Relaxed point defects in AlGa3N4 (Cmc21)

Each is one defect in a periodic cell, named by the atoms that it adds and removes. Nearby atoms may have rearranged, and its site needn't be the most stable one. Unless it was free, the lattice is the bulk crystal's, which may come from another functional.

C in place of one N atom (Al12CGa36N47, charge +1, atomic moments summing to 1.5 μB), loosely relaxed in r2SCAN+rVV10:
96
Lattice="0 0 -10.2568 0 10.934 0 9.4728 5.467 0" pbc="T T T"
Al 3.158 6.364 -10.253
Ga 1.565 9.113 -10.251
N 0.001 0.863 -8.37
N 3.177 6.337 -8.358
N 6.301 11.799 -8.374
N 1.628 3.655 -8.314
N 4.7 3.661 -8.309
C 0.039 6.397 -8.314
N 6.32 6.376 -8.324
N 1.554 9.139 -8.299
N 4.778 9.129 -8.305
N 7.851 9.117 -8.313
N 3.157 11.85 -8.323
N 7.934 14.602 -8.315
Ga 1.565 1.8 -7.69
Ga -0.001 4.486 -7.689
Al 3.166 4.57 -7.693
Ga 6.303 4.554 -7.692
Ga 4.736 7.288 -7.686
Ga 7.908 7.267 -7.693
Al 0.01 10.031 -7.693
Ga 3.168 10.021 -7.687
Al 6.312 10.027 -7.698
Ga 4.735 12.758 -7.692
Ga 7.826 12.776 -7.692
Ga 1.63 7.302 -7.64
N 0.004 4.552 -5.754
N 3.165 4.604 -5.801
N 6.322 4.552 -5.756
N 0.009 10.067 -5.801
N 6.318 10.066 -5.808
N 1.543 1.806 -5.744
N 1.642 7.283 -5.697
N 4.707 7.271 -5.737
N 7.939 7.271 -5.746
N 3.164 10.024 -5.749
N 4.778 12.741 -5.745
N 7.86 12.735 -5.745
Al 0.004 0.903 -5.131
Ga 1.609 3.647 -5.13
Ga 4.73 3.649 -5.128
Ga 0.015 6.389 -5.129
Al 3.175 6.369 -5.115
Ga 6.321 6.383 -5.129
Ga 1.576 9.128 -5.111
Ga 4.751 9.115 -5.125
Ga 7.873 9.112 -5.133
Al 6.308 11.828 -5.135
Ga 3.163 11.851 -5.127
Ga 7.915 14.592 -5.13
N 0 0.864 -3.241
N 1.618 3.662 -3.18
N 4.697 3.662 -3.178
N 3.159 6.333 -3.223
N 6.315 6.378 -3.19
N 1.541 9.128 -3.16
N 4.775 9.128 -3.175
N 7.853 9.126 -3.184
N 3.156 11.846 -3.188
N 6.31 11.798 -3.246
N 9.467 11.845 -3.188
N 7.933 14.596 -3.182
Ga 1.566 1.814 -2.57
Al 3.16 4.564 -2.566
Ga 6.313 4.55 -2.57
Ga 1.587 7.281 -2.57
Ga 4.728 7.285 -2.562
Ga 7.906 7.28 -2.57
Al 0.001 10.032 -2.566
Ga 3.161 10.018 -2.562
Al 6.313 10.03 -2.572
Ga 9.469 10.01 -2.586
Ga 4.745 12.753 -2.57
Ga 7.871 12.752 -2.584
N 3.155 4.598 -0.671
N 0 10.06 -0.672
N 6.313 10.062 -0.677
N 1.537 1.799 -0.617
N 6.312 4.551 -0.628
N 1.604 7.262 -0.598
N 4.694 7.268 -0.61
N 7.931 7.263 -0.618
N 3.156 10.014 -0.621
N 9.468 9.998 -0.642
N 4.766 12.737 -0.617
N 7.832 12.74 -0.632
Ga 9.431 11.827 -0.054
Ga 1.593 3.641 -0.016
Ga 4.722 3.646 -0.007
Ga 6.312 6.379 -0.01
Al 9.471 6.363 -0.009
Ga 4.746 9.111 -0.001
Ga 7.872 9.102 -0.014
Ga 3.153 11.845 -0.01
Al 6.298 11.83 -0.016
Ga 7.902 14.584 -0.018

C in place of one N atom (Al12CGa36N47, atomic moments summing to 0.7 μB), relaxed in r2SCAN+rVV10:
96
Lattice="0 0 -10.2568 0 10.934 0 9.4728 5.467 0" pbc="T T T"
N 3.185 6.337 -8.372
N 9.467 6.326 -8.37
N 6.281 11.792 -8.369
N 1.598 3.678 -8.307
N 4.688 3.659 -8.307
C 0.023 6.404 -8.336
N 6.321 6.363 -8.321
N 1.555 9.145 -8.311
N 4.77 9.124 -8.308
N 7.835 9.109 -8.308
N 3.144 11.857 -8.322
N 7.936 14.569 -8.309
Ga 1.552 1.816 -7.695
Ga 6.308 4.535 -7.696
Al 3.152 4.576 -7.7
Ga 1.612 7.292 -7.685
Ga 4.734 7.281 -7.695
Ga 7.902 7.268 -7.693
Al 0.006 10.018 -7.7
Ga 3.16 10.024 -7.698
Al 6.301 10.025 -7.698
Ga 9.429 9.998 -7.662
Ga 7.841 12.716 -7.661
Ga 4.731 12.754 -7.692
N 6.314 4.549 -5.758
N 3.157 4.601 -5.807
N 3.16 10.024 -5.757
N -0.001 10.064 -5.808
N 6.312 10.065 -5.805
N 1.535 1.804 -5.746
N 1.636 7.279 -5.72
N 4.705 7.269 -5.743
N 7.932 7.267 -5.743
N 9.467 10.01 -5.73
N 4.769 12.738 -5.741
N 7.838 12.737 -5.715
Ga 1.596 3.647 -5.129
Ga 4.722 3.648 -5.131
Ga 0.007 6.39 -5.139
Al 3.166 6.369 -5.129
Ga 6.316 6.377 -5.132
Al 9.471 6.365 -5.134
Ga 1.57 9.12 -5.13
Ga 4.745 9.113 -5.131
Ga 7.869 9.109 -5.123
Ga 3.154 11.849 -5.132
Al 6.301 11.829 -5.124
Ga 7.906 14.585 -5.128
N 1.62 3.661 -3.179
N 4.697 3.662 -3.178
N 3.165 6.328 -3.241
N 9.471 6.332 -3.241
N 0 6.381 -3.197
N 6.316 6.376 -3.191
N 1.54 9.135 -3.181
N 4.773 9.127 -3.178
N 7.847 9.126 -3.176
N 3.154 11.849 -3.19
N 6.305 11.795 -3.237
N 7.933 14.599 -3.179
Ga 1.564 1.818 -2.566
Ga 6.315 4.548 -2.568
Al 3.158 4.565 -2.568
Ga 1.596 7.287 -2.582
Ga 4.727 7.282 -2.566
Ga 7.905 7.282 -2.566
Al 0.001 10.03 -2.569
Ga 3.156 10.019 -2.569
Al 6.311 10.029 -2.566
Ga 9.47 10.018 -2.582
Ga 7.879 12.749 -2.579
Ga 4.744 12.752 -2.566
N 3.157 4.598 -0.674
N 0 10.061 -0.675
N 6.314 10.065 -0.674
N 1.536 1.804 -0.613
N 6.316 4.548 -0.624
N 1.635 7.275 -0.646
N 4.704 7.269 -0.615
N 7.934 7.268 -0.615
N 3.161 10.022 -0.627
N 9.47 10.008 -0.649
N 4.771 12.738 -0.615
N 7.844 12.735 -0.637
Ga 4.722 3.647 -0.005
Ga 1.582 3.653 -0.01
Ga 0.008 6.383 -0.022
Al 3.159 6.372 -0.01
Ga 6.317 6.378 -0.008
Al 9.47 6.362 -0.008
Ga 1.572 9.106 -0.009
Ga 4.748 9.113 -0.004
Ga 7.883 9.115 -0.008
Ga 3.154 11.849 -0.008
Al 6.312 11.834 -0.008
Ga 7.907 14.568 -0.011

C in place of one N atom (Al24CGa72N95, charge -1), relaxed in r2SCAN+rVV10:
192
Lattice="-6.3152 -10.934 -5.1284 -6.3152 10.934 -5.1284 12.6303 0 -5.1284" pbc="T T T"
N 0 0.857 -13.497
N -1.539 -1.807 -13.434
N 1.541 -1.807 -13.435
N -3.162 0.906 -13.446
N 1.628 3.635 -13.431
Ga 1.594 -3.652 -12.824
Ga -3.159 -0.919 -12.827
Al 0.001 -0.906 -12.826
Ga -1.568 1.812 -12.824
Ga 1.57 1.811 -12.823
N 4.778 -9.127 -10.871
N 0.001 -6.38 -10.881
N 3.16 -6.331 -10.934
N -4.696 -3.663 -10.881
N -1.618 -3.663 -10.872
N 1.615 -3.663 -10.873
N 4.686 -3.659 -10.903
N -9.473 -0.911 -10.884
N -6.315 -0.861 -10.936
N -3.157 -0.915 -10.884
N -0.001 -0.869 -10.933
N 3.158 -0.916 -10.883
N -7.854 1.807 -10.869
N -4.776 1.805 -10.871
N -1.543 1.796 -10.868
N 1.541 1.796 -10.868
N 4.776 1.802 -10.87
N 0 4.532 -10.858
N 3.159 4.602 -10.932
N 4.706 7.273 -10.868
N 1.637 7.283 -10.844
Ga 1.597 -7.281 -10.258
Ga 4.737 -7.275 -10.251
Al -3.158 -4.565 -10.269
Al 3.164 -4.558 -10.258
Ga 0.001 -4.55 -10.259
Ga -7.881 -1.817 -10.268
Ga -4.75 -1.819 -10.267
Ga -1.568 -1.819 -10.259
Ga 1.569 -1.819 -10.258
Ga 4.749 -1.833 -10.251
Ga -9.474 0.919 -10.259
Al -6.315 0.905 -10.262
Ga -3.16 0.914 -10.261
Al -0.001 0.9 -10.263
Ga 3.158 0.91 -10.26
Ga -1.591 3.646 -10.261
Ga 1.59 3.646 -10.261
Ga 4.722 3.649 -10.263
Ga -4.723 3.652 -10.263
Ga 0 6.384 -10.294
Al 3.161 6.373 -10.261
Ga 4.751 9.118 -10.26
Ga 6.315 -4.551 -10.231
N -3.157 -4.602 -8.379
N 3.126 -4.595 -8.368
N -6.315 0.866 -8.369
N -0.004 0.868 -8.369
N 6.316 0.868 -8.368
N -3.16 6.331 -8.365
N 3.164 6.331 -8.365
N -4.693 -7.269 -8.318
N -1.617 -7.269 -8.306
N 1.616 -7.27 -8.305
N 4.686 -7.298 -8.303
N -6.315 -4.551 -8.338
C 6.315 -4.551 -8.31
N -0.011 -4.55 -8.318
N -7.852 -1.803 -8.318
N -4.778 -1.8 -8.317
N -1.544 -1.801 -8.306
N 1.531 -1.798 -8.305
N 4.756 -1.779 -8.302
N 7.876 -1.779 -8.302
N -9.468 0.903 -8.317
N -3.161 0.914 -8.318
N 3.152 0.923 -8.317
N -7.933 3.662 -8.304
N -4.699 3.662 -8.308
N -1.623 3.661 -8.304
N 1.621 3.664 -8.304
N 4.699 3.663 -8.308
N 7.934 3.664 -8.306
N -6.306 6.383 -8.316
N 0 6.382 -8.331
N 6.317 6.379 -8.318
N -1.54 9.138 -8.303
N 1.538 9.134 -8.304
Ga -1.565 -9.112 -7.695
Ga 1.569 -9.114 -7.698
Ga -6.314 -6.379 -7.709
Al -3.159 -6.366 -7.699
Ga 0.001 -6.378 -7.697
Al 3.165 -6.362 -7.703
Ga 6.315 -6.361 -7.698
Ga 4.741 -3.657 -7.696
Ga 7.889 -3.658 -7.696
Ga -7.905 -3.65 -7.705
Ga -4.726 -3.648 -7.706
Ga -1.599 -3.648 -7.695
Ga 1.585 -3.647 -7.695
Ga -9.468 -0.923 -7.695
Al -6.316 -0.905 -7.698
Ga -3.164 -0.917 -7.695
Al -0.005 -0.899 -7.698
Ga 3.153 -0.909 -7.696
Al 6.316 -0.911 -7.702
Ga -7.884 1.818 -7.696
Ga -4.751 1.818 -7.695
Ga -1.57 1.818 -7.697
Ga 1.563 1.822 -7.697
Ga 4.749 1.816 -7.698
Ga 7.883 1.816 -7.696
Al -9.482 4.571 -7.703
Ga -6.317 4.553 -7.699
Al -3.16 4.564 -7.7
Ga -0.001 4.556 -7.713
Al 3.16 4.563 -7.7
Ga 6.317 4.55 -7.697
Ga -4.72 7.287 -7.696
Ga -1.587 7.286 -7.711
Ga 1.588 7.283 -7.711
Ga 4.726 7.282 -7.696
Al 0 10.035 -7.7
N -6.315 -6.389 -5.788
N -0.002 -6.379 -5.753
N -3.16 -6.331 -5.806
N 3.157 -6.332 -5.803
N -4.687 -3.658 -5.775
N -6.315 -0.87 -5.805
N -3.159 -0.912 -5.754
N -0.003 -0.861 -5.804
N 3.152 -0.905 -5.75
N 6.316 -0.863 -5.803
N 9.48 -0.907 -5.751
N -6.314 4.553 -5.754
N -3.16 4.601 -5.808
N -0.001 4.553 -5.766
N 3.16 4.601 -5.808
N -1.619 7.273 -5.753
N -4.774 -9.129 -5.743
N -1.618 -3.661 -5.744
N 1.611 -3.66 -5.739
N 4.679 -3.65 -5.715
N -4.777 1.803 -5.741
N -1.541 1.804 -5.744
N 1.538 1.806 -5.744
N 4.776 1.806 -5.743
N 7.856 1.806 -5.741
N -4.695 7.273 -5.743
Al -6.314 -10.029 -5.134
Ga -4.737 -7.275 -5.123
Ga -1.597 -7.28 -5.129
Al -3.165 -4.558 -5.129
Al 3.155 -4.561 -5.133
Ga -0.004 -4.548 -5.131
Ga -4.749 -1.833 -5.123
Ga -1.57 -1.817 -5.13
Ga 1.565 -1.815 -5.132
Ga 4.745 -1.815 -5.133
Ga 7.886 -1.816 -5.133
Al -6.316 0.895 -5.133
Ga -3.158 0.914 -5.13
Al -0.001 0.906 -5.134
Ga 3.156 0.921 -5.132
Al 6.316 0.903 -5.136
Ga 9.477 0.921 -5.132
Ga -4.724 3.648 -5.13
Ga -1.591 3.651 -5.14
Ga 1.59 3.652 -5.14
Ga 4.726 3.651 -5.131
Ga -6.312 6.383 -5.133
Al -3.156 6.37 -5.14
Ga 0 6.383 -5.148
Ga -4.746 9.118 -5.131
N -3.16 6.331 -3.251
N -3.127 -4.596 -3.239
N -1.531 -1.798 -3.177
N 1.542 -1.8 -3.177
N -3.15 0.925 -3.189
N 0.004 0.87 -3.241
N 3.159 0.92 -3.189
N 6.315 0.87 -3.242
N -1.619 3.666 -3.19
Ga -1.586 -3.647 -2.567
Ga -3.152 -0.908 -2.568
Al 0.004 -0.898 -2.57
Ga 3.159 -0.91 -2.57
Ga -1.562 1.827 -2.565
Ga 1.568 1.826 -2.565
Al -3.155 4.566 -2.571
N 0.004 -0.865 -0.676
